Relaxed crystal structures

Mn2BrCl3 (P21), relaxed in r2SCAN+U+rVV10:
{"group": "P2_1", "cell": {"a": 5.876, "b": 6.234, "c": 7.562, "beta": 90.08}, "sites": [["Mn", "2a", 0.7344, 0, 0.8692], ["Mn", "2a", 0.7488, 0.0195, 0.3808], ["Br", "2a", 1.0067, 0.3478, 0.8728], ["Cl", "2a", 0.0213, 0.3471, 0.3768], ["Cl", "2a", 0.4809, 0.6732, 0.8729], ["Cl", "2a", 0.4888, 0.6742, 0.3772]]}

ZnMn2Cl6 (Pnnm), relaxed in r2SCAN+U+rVV10:
{"group": "Pnnm", "cell": {"a": 5.75, "b": 6.089, "c": 11.049}, "sites": [["Zn", "2a", 0, 0, 0], ["Mn", "4e", 0, 0, 0.3339], ["Cl", "4g", 0.2609, 0.3326, 0], ["Cl", "8h", 0.2694, 0.3395, 0.3381]]}
